Relaxed structures from a DFT study of Al on Si's site at the 90° Shockley partial in Si (Fd-3m)

They can include metastable forms and reference structures, such as a clean host or a free molecule. Learned potentials proposed many of the starting structures, and made any amorphous part.

The defect in the dipole's cell (AlSi575, charge -1), relaxed in r2SCAN:
576
Lattice="18.8602 -18.9094 0.0129 21.0645 18.9094 -0.0214 0 0 15.3992" pbc="T T T"
Si 19.643 -16.149 0.018
Si 21.831 -15.348 0.019
Si 15.066 -13.002 0.02
Si 21.738 -12.991 0.014
Si 17.287 -12.205 0.017
Si 23.923 -12.161 0.013
Si 17.262 -9.838 0.013
Si 23.899 -9.82 0.009
Si 19.487 -9.053 0.011
Si 19.519 -6.692 0.012
Si 26.128 -6.698 0.001
Si 8.259 -5.882 0.01
Si 15.07 -5.895 0.005
Si 21.746 -5.903 0.008
Si 28.341 -5.93 0.024
Si 28.388 -3.585 0.033
Si 15.168 -3.529 0.004
Si 21.851 -3.544 0.008
Si 3.679 -2.757 0.019
Si 17.441 -2.755 0.005
Si 24.084 -2.754 0
Si 17.738 -0.406 0.013
Si 1.082 0.396 0.029
Si 19.976 0.398 -0.005
Si 20.258 2.747 0.006
Si 7.342 2.791 0.002
Si 13.744 2.895 0.017
Si 22.507 3.542 0.006
Si 15.953 3.606 0.008
Si 29.369 5.823 0.025
Si 16.016 5.941 0.01
Si 22.618 5.901 0.004
Si 18.227 6.71 0.004
Si 24.864 6.675 0.008
Si 31.612 6.668 0.004
Si 24.894 9.042 0.003
Si 11.644 9.064 -0.008
Si 18.249 9.057 0.006
Si 13.85 9.827 0.026
Si 20.457 9.847 -0.001
Si 27.13 9.826 0.015
Si 20.423 12.203 -0.004
Si 27.103 12.202 0.001
Si 16.021 12.944 -0.01
Si 22.631 12.994 -0.005
Si 22.536 15.353 -0.008
Si 18.109 16.126 -0.013
Si 3.348 -0.398 0.08
Si 7.63 0.428 0.071
Si 29.311 3.419 0.054
Si 13.827 12.16 0.06
Si 30.601 -2.845 0.16
Si 13.349 0.613 0.263
Si 31.139 -0.601 0.674
Si 11.135 0.617 1.255
Si 33.356 -0.586 1.661
Si 11.719 -3.425 1.806
Si 10.58 2.868 1.76
Si 16.319 -16.146 1.94
Si 18.521 -15.35 1.944
Si 18.42 -12.992 1.938
Si 25.025 -12.959 1.923
Si 13.886 -12.238 1.937
Si 20.627 -12.201 1.937
Si 13.904 -9.854 1.93
Si 20.596 -9.844 1.933
Si 27.188 -9.818 1.907
Si 16.137 -9.052 1.939
Si 29.405 -9.094 1.927
Si 9.432 -9.04 1.943
Si 22.803 -9.045 1.935
Si 29.402 -6.774 1.934
Si 16.171 -6.679 1.941
Si 22.831 -6.696 1.933
Si 9.434 -6.636 1.93
Si 18.416 -5.903 1.938
Si 25.045 -5.916 1.926
Si 11.686 -5.824 1.869
Si 25.131 -3.567 1.928
Si 4.833 -3.535 1.949
Si 18.52 -3.54 1.941
Si 33.748 -2.881 1.929
Si 20.77 -2.75 1.931
Si 14.056 -2.701 1.908
Si 27.587 -0.45 1.885
Si 21.046 -0.399 1.914
Si 23.316 0.389 1.865
Si 37.706 0.4 1.912
Si 23.619 2.739 1.919
Si 4.078 2.761 1.934
Si 16.966 2.756 1.937
Al 32.715 3.362 1.927
Si 19.192 3.546 1.934
Si 25.912 3.486 1.917
Si 6.229 3.608 1.905
Si 12.713 3.731 1.922
Si 32.715 5.844 1.917
Si 19.298 5.901 1.93
Si 25.991 5.864 1.922
Si 12.736 6.038 1.931
Si 14.951 6.74 1.935
Si 21.523 6.695 1.929
Si 8.342 6.769 1.862
Si 28.269 9.026 1.938
Si 14.955 9.067 1.946
Si 21.557 9.056 1.927
Si 17.154 9.849 1.93
Si 23.782 9.844 1.926
Si 17.117 12.191 1.928
Si 23.756 12.209 1.924
Si 19.311 12.986 1.923
Si 25.979 13.007 1.926
Si 19.213 15.334 1.915
Si 21.397 16.143 1.915
Si 21.078 18.502 1.925
Si 31.594 -6.006 2.022
Si 27.343 -2.799 1.958
Si 7.056 -2.705 1.956
Si 14.529 -0.373 2.01
Si 4.479 0.414 2
Si 16.747 0.401 1.961
Si 30.323 2.607 2.036
Si 28.254 6.625 1.96
Si 31.578 -3.682 2.091
Si 6.792 -0.339 2.107
Si 29.765 0.323 2.316
Si 11.234 -0.341 3.462
Si 34.274 0.341 3.692
Si 9.47 3.685 3.695
Si 26.089 -9.07 3.84
Si 12.775 -9.031 3.845
Si 12.792 -6.632 3.825
Si 24.072 -2.761 3.85
Si 10.658 -2.648 3.754
Si 24.289 -0.406 3.827
Si 36.571 -0.425 3.788
Si 1.103 0.404 3.845
Si 26.504 0.368 3.779
Si 13.685 2.783 3.828
Si 22.521 3.538 3.846
Si 22.63 5.902 3.848
Si 9.451 6.009 3.764
Si 24.877 6.68 3.844
Si 31.611 6.655 3.847
Si 24.912 9.057 3.846
Si 20.414 12.192 3.849
Si 27.146 12.25 3.847
Si 22.621 12.984 3.846
Si 22.518 15.341 3.84
Si 18.112 16.141 3.839
Si 19.65 -16.146 3.868
Si 21.835 -15.343 3.87
Si 15.06 -13.016 3.851
Si 21.734 -12.992 3.862
Si 17.282 -12.216 3.86
Si 23.926 -12.195 3.858
Si 10.54 -9.86 3.875
Si 17.262 -9.85 3.858
Si 23.89 -9.852 3.856
Si 19.486 -9.062 3.858
Si 19.52 -6.701 3.857
Si 26.092 -6.743 3.851
Si 28.307 -6.041 3.855
Si 15.054 -5.869 3.864
Si 21.744 -5.906 3.856
Si 8.322 -5.802 3.864
Si 28.329 -3.734 3.864
Si 21.847 -3.551 3.853
Si 34.817 -3.607 3.879
Si 15.127 -3.492 3.87
Si 8.309 -3.387 3.854
Si 3.655 -2.767 3.864
Si 17.421 -2.742 3.867
Si 3.334 -0.406 3.87
Si 17.722 -0.393 3.922
Si 13.43 0.426 3.901
Si 19.994 0.396 3.873
Si 20.27 2.748 3.856
Si 26.967 2.7 3.891
Si 34.025 2.693 3.868
Si 7.297 2.894 3.856
Si 36.224 3.524 3.854
Si 15.902 3.554 3.858
Si 29.363 5.814 3.912
Si 15.993 5.906 3.86
Si 18.209 6.688 3.853
Si 11.643 6.775 3.852
Si 18.238 9.038 3.851
Si 11.639 9.094 3.859
Si 13.857 9.818 3.878
Si 20.447 9.837 3.852
Si 27.152 9.857 3.855
Si 13.842 12.14 3.91
Si 16.02 12.96 3.862
Si 30.463 -2.871 4.027
Si 29.295 3.409 3.975
Si 7.704 0.603 4.123
Si 29.901 -0.621 4.526
Si 9.908 0.609 5.124
Si 27.69 -0.618 5.523
Si 10.447 2.852 5.627
Si 11.709 -3.434 5.739
Si 33.416 -0.437 5.71
Si 37.702 0.397 5.704
Si 8.357 6.749 5.714
Si 21.105 18.509 5.744
Si 16.324 -16.15 5.79
Si 18.525 -15.356 5.801
Si 18.414 -12.998 5.788
Si 25.024 -12.944 5.796
Si 13.939 -12.211 5.779
Si 20.622 -12.207 5.789
Si 20.588 -9.852 5.786
Si 13.913 -9.835 5.768
Si 27.195 -9.828 5.76
Si 16.148 -9.05 5.78
Si 22.795 -9.06 5.78
Si 29.4 -9.065 5.795
Si 9.426 -9.036 5.795
Si 16.179 -6.683 5.778
Si 22.816 -6.714 5.782
Si 29.397 -6.743 5.803
Si 9.43 -6.639 5.79
Si 31.602 -6.002 5.844
Si 18.424 -5.907 5.781
Si 25.027 -5.944 5.776
Si 11.68 -5.83 5.764
Si 4.818 -3.552 5.78
Si 25.088 -3.61 5.779
Si 18.531 -3.548 5.78
Si 27.297 -2.899 5.77
Si 20.78 -2.752 5.78
Si 33.703 -2.796 5.786
Si 7.026 -2.708 5.771
Si 14.017 -2.695 5.818
Si 21.06 -0.403 5.792
Si 4.319 0.408 5.821
Si 16.588 0.407 5.846
Si 23.298 0.401 5.775
Si 16.953 2.749 5.785
Si 4.082 2.773 5.782
Si 23.588 2.752 5.787
Si 19.188 3.539 5.777
Si 25.857 3.525 5.789
Si 32.877 3.497 5.794
Si 6.238 3.631 5.8
Si 12.659 3.585 5.754
Si 12.704 5.93 5.762
Si 19.296 5.897 5.777
Si 25.973 5.891 5.781
Si 32.782 5.874 5.765
Si 14.916 6.697 5.785
Si 21.524 6.686 5.774
Si 28.233 6.659 5.805
Si 14.937 9.036 5.8
Si 21.556 9.047 5.774
Si 28.259 9.047 5.788
Si 17.145 9.817 5.776
Si 23.782 9.832 5.772
Si 17.12 12.159 5.772
Si 23.751 12.197 5.768
Si 19.307 12.986 5.772
Si 25.972 12.992 5.77
Si 19.216 15.342 5.767
Si 21.404 16.146 5.767
Si 31.578 -3.681 5.898
Si 6.527 -0.373 5.883
Si 14.265 -0.334 5.947
Si 30.64 2.682 5.877
Si 31.23 0.371 6.166
Si 9.815 -0.372 7.309
Si 26.776 0.33 7.539
Si 10.407 -2.68 7.596
Si 24.452 -0.411 7.641
Si 34.515 0.373 7.598
Si 9.468 3.677 7.587
Si 9.443 6 7.641
Si 19.654 -16.148 7.722
Si 21.839 -15.347 7.722
Si 15.07 -12.999 7.711
Si 21.741 -12.99 7.713
Si 17.292 -12.205 7.715
Si 23.925 -12.16 7.712
Si 10.547 -9.867 7.715
Si 17.261 -9.839 7.712
Si 23.9 -9.819 7.708
Si 12.784 -9.055 7.696
Si 19.487 -9.053 7.711
Si 26.107 -9.037 7.686
Si 12.813 -6.669 7.675
Si 19.519 -6.692 7.711
Si 26.129 -6.698 7.701
Si 8.257 -5.878 7.713
Si 15.069 -5.898 7.705
Si 21.746 -5.902 7.708
Si 28.341 -5.931 7.723
Si 28.386 -3.586 7.731
Si 34.807 -3.635 7.685
Si 8.183 -3.507 7.7
Si 15.167 -3.531 7.704
Si 21.852 -3.543 7.709
Si 3.68 -2.758 7.72
Si 17.44 -2.757 7.705
Si 24.087 -2.753 7.701
Si 17.736 -0.407 7.714
Si 36.725 -0.408 7.66
Si 1.086 0.396 7.73
Si 19.974 0.397 7.696
Si 20.254 2.747 7.709
Si 27.025 2.692 7.666
Si 34.012 2.709 7.723
Si 7.344 2.792 7.7
Si 13.743 2.895 7.716
Si 29.339 3.426 7.74
Si 22.502 3.542 7.71
Si 36.228 3.545 7.702
Si 15.952 3.606 7.707
Si 29.364 5.826 7.719
Si 16.015 5.941 7.71
Si 22.617 5.901 7.705
Si 31.613 6.639 7.693
Si 11.647 6.742 7.683
Si 18.226 6.71 7.703
Si 24.863 6.676 7.708
Si 24.893 9.043 7.704
Si 11.645 9.063 7.691
Si 18.248 9.056 7.704
Si 13.85 9.827 7.726
Si 20.457 9.848 7.699
Si 27.129 9.826 7.714
Si 20.422 12.203 7.697
Si 27.103 12.203 7.701
Si 16.022 12.94 7.69
Si 22.631 12.994 7.695
Si 22.536 15.353 7.693
Si 18.103 16.136 7.688
Si 3.351 -0.398 7.781
Si 7.631 0.429 7.77
Si 13.827 12.159 7.759
Si 30.599 -2.853 7.857
Si 13.348 0.613 7.963
Si 31.138 -0.607 8.356
Si 11.135 0.618 8.954
Si 33.343 -0.605 9.359
Si 11.718 -3.425 9.505
Si 10.579 2.869 9.46
Si 16.327 -16.144 9.64
Si 18.53 -15.346 9.643
Si 18.424 -12.989 9.638
Si 25.027 -12.957 9.623
Si 13.898 -12.259 9.637
Si 20.631 -12.198 9.636
Si 13.891 -9.866 9.629
Si 20.598 -9.842 9.633
Si 27.189 -9.818 9.607
Si 16.131 -9.065 9.639
Si 29.406 -9.094 9.627
Si 9.432 -9.043 9.643
Si 22.806 -9.042 9.634
Si 29.402 -6.774 9.634
Si 16.165 -6.688 9.641
Si 22.835 -6.691 9.632
Si 9.434 -6.637 9.63
Si 18.412 -5.909 9.637
Si 25.05 -5.908 9.626
Si 11.686 -5.825 9.569
Si 25.142 -3.556 9.628
Si 4.834 -3.535 9.648
Si 18.517 -3.545 9.64
Si 33.748 -2.895 9.628
Si 20.769 -2.752 9.631
Si 14.056 -2.702 9.608
Si 21.045 -0.4 9.614
Si 27.614 -0.427 9.585
Si 23.317 0.389 9.564
Si 37.709 0.403 9.613
Si 23.62 2.739 9.619
Si 4.087 2.762 9.633
Si 16.963 2.755 9.637
Si 32.737 3.383 9.631
Si 19.187 3.546 9.634
Si 25.916 3.487 9.616
Si 6.235 3.61 9.605
Si 12.713 3.731 9.621
Si 32.719 5.8 9.62
Si 19.296 5.901 9.629
Si 25.991 5.865 9.621
Si 12.736 6.038 9.631
Si 14.95 6.74 9.635
Si 21.521 6.696 9.628
Si 8.344 6.769 9.562
Si 28.268 9.025 9.638
Si 14.955 9.067 9.646
Si 21.556 9.056 9.627
Si 17.154 9.847 9.629
Si 23.781 9.845 9.626
Si 17.118 12.189 9.627
Si 23.755 12.21 9.623
Si 19.31 12.989 9.622
Si 25.979 13.008 9.626
Si 19.21 15.34 9.614
Si 21.396 16.143 9.615
Si 21.082 18.503 9.625
Si 31.594 -6.008 9.722
Si 27.359 -2.784 9.658
Si 7.056 -2.702 9.656
Si 14.528 -0.373 9.709
Si 4.483 0.415 9.7
Si 16.745 0.401 9.661
Si 30.385 2.647 9.732
Si 28.254 6.624 9.66
Si 31.574 -3.684 9.791
Si 6.794 -0.337 9.806
Si 29.813 0.338 10.023
Si 11.233 -0.341 11.162
Si 34.249 0.337 11.377
Si 9.471 3.685 11.396
Si 26.09 -9.068 11.539
Si 12.776 -9.034 11.547
Si 12.791 -6.634 11.524
Si 24.076 -2.759 11.549
Si 10.658 -2.647 11.453
Si 24.295 -0.404 11.524
Si 36.565 -0.415 11.484
Si 1.108 0.404 11.543
Si 26.514 0.37 11.476
Si 33.983 2.706 11.52
Si 13.684 2.783 11.528
Si 22.517 3.539 11.542
Si 36.213 3.527 11.536
Si 22.629 5.902 11.547
Si 9.452 6.009 11.464
Si 24.877 6.681 11.543
Si 24.911 9.057 11.545
Si 20.414 12.192 11.547
Si 27.146 12.25 11.546
Si 22.621 12.984 11.546
Si 22.519 15.341 11.54
Si 18.107 16.147 11.538
Si 19.661 -16.145 11.563
Si 21.843 -15.341 11.566
Si 15.064 -13.014 11.559
Si 21.737 -12.991 11.562
Si 17.288 -12.216 11.561
Si 23.928 -12.193 11.557
Si 10.546 -9.873 11.564
Si 17.262 -9.851 11.559
Si 23.892 -9.85 11.555
Si 19.487 -9.062 11.558
Si 19.521 -6.702 11.557
Si 26.095 -6.741 11.55
Si 28.309 -6.038 11.555
Si 15.053 -5.871 11.564
Si 21.745 -5.905 11.556
Si 8.32 -5.798 11.561
Si 28.332 -3.731 11.565
Si 34.817 -3.614 11.578
Si 15.126 -3.494 11.569
Si 21.849 -3.55 11.552
Si 8.308 -3.385 11.552
Si 3.655 -2.767 11.563
Si 17.419 -2.744 11.566
Si 3.338 -0.406 11.568
Si 17.721 -0.394 11.621
Si 13.43 0.426 11.601
Si 19.992 0.396 11.571
Si 20.267 2.747 11.553
Si 26.987 2.698 11.578
Si 7.299 2.894 11.558
Si 15.9 3.555 11.558
Si 29.359 5.818 11.618
Si 15.993 5.906 11.56
Si 31.612 6.63 11.559
Si 18.208 6.688 11.553
Si 11.644 6.775 11.552
Si 18.238 9.038 11.551
Si 11.639 9.094 11.559
Si 13.857 9.818 11.578
Si 20.446 9.837 11.551
Si 27.151 9.857 11.555
Si 13.841 12.14 11.611
Si 16.021 12.955 11.561
Si 30.465 -2.867 11.728
Si 29.33 3.417 11.687
Si 7.705 0.604 11.823
Si 29.911 -0.614 12.237
Si 9.908 0.609 12.824
Si 27.693 -0.614 13.225
Si 10.447 2.852 13.328
Si 11.709 -3.434 13.438
Si 33.415 -0.443 13.408
Si 37.703 0.396 13.402
Si 8.357 6.749 13.414
Si 21.106 18.509 13.439
Si 16.324 -16.15 13.48
Si 18.525 -15.356 13.482
Si 18.414 -12.997 13.49
Si 25.024 -12.944 13.496
Si 13.94 -12.211 13.486
Si 20.622 -12.207 13.488
Si 20.588 -9.852 13.486
Si 13.914 -9.834 13.471
Si 27.195 -9.828 13.46
Si 22.796 -9.06 13.479
Si 29.4 -9.065 13.495
Si 9.426 -9.035 13.483
Si 16.149 -9.05 13.482
Si 16.18 -6.683 13.478
Si 22.817 -6.713 13.482
Si 29.397 -6.743 13.503
Si 9.43 -6.638 13.48
Si 31.601 -6.002 13.544
Si 18.424 -5.906 13.481
Si 25.028 -5.943 13.476
Si 11.68 -5.83 13.462
Si 4.818 -3.552 13.48
Si 25.09 -3.608 13.478
Si 18.531 -3.548 13.479
Si 27.3 -2.896 13.47
Si 20.78 -2.752 13.478
Si 33.702 -2.801 13.48
Si 7.026 -2.708 13.47
Si 14.017 -2.695 13.518
Si 21.061 -0.402 13.489
Si 4.319 0.408 13.521
Si 16.588 0.407 13.545
Si 23.298 0.401 13.47
Si 16.953 2.749 13.484
Si 4.082 2.773 13.482
Si 23.591 2.752 13.476
Si 19.188 3.539 13.476
Si 25.861 3.524 13.475
Si 32.881 3.498 13.48
Si 6.238 3.631 13.5
Si 12.659 3.585 13.455
Si 12.704 5.93 13.463
Si 19.296 5.898 13.477
Si 25.974 5.891 13.479
Si 32.783 5.876 13.483
Si 14.916 6.697 13.485
Si 21.524 6.686 13.473
Si 28.233 6.659 13.514
Si 14.937 9.036 13.5
Si 21.556 9.047 13.473
Si 28.259 9.047 13.486
Si 17.145 9.817 13.477
Si 23.782 9.832 13.472
Si 17.12 12.159 13.474
Si 23.751 12.197 13.468
Si 19.307 12.985 13.469
Si 25.972 12.992 13.47
Si 19.217 15.341 13.463
Si 21.404 16.146 13.465
Si 31.577 -3.68 13.6
Si 6.527 -0.373 13.583
Si 14.265 -0.334 13.646
Si 30.644 2.684 13.601
Si 31.235 0.373 13.884
Si 9.814 -0.373 15.009
Si 26.767 0.33 15.239
Si 10.407 -2.681 15.296
Si 24.448 -0.411 15.338
Si 34.535 0.361 15.278
Si 9.466 3.677 15.287
Si 9.443 6 15.341
Si 10.541 -9.852 15.403
Si 12.784 -9.051 15.398
Si 26.106 -9.038 15.385
Si 12.814 -6.667 15.373
Si 34.807 -3.63 15.386
Si 8.184 -3.509 15.398
Si 36.734 -0.423 15.356
Si 27.01 2.695 15.356
Si 34.054 2.684 15.378
Si 36.238 3.539 15.383
Si 11.647 6.742 15.383
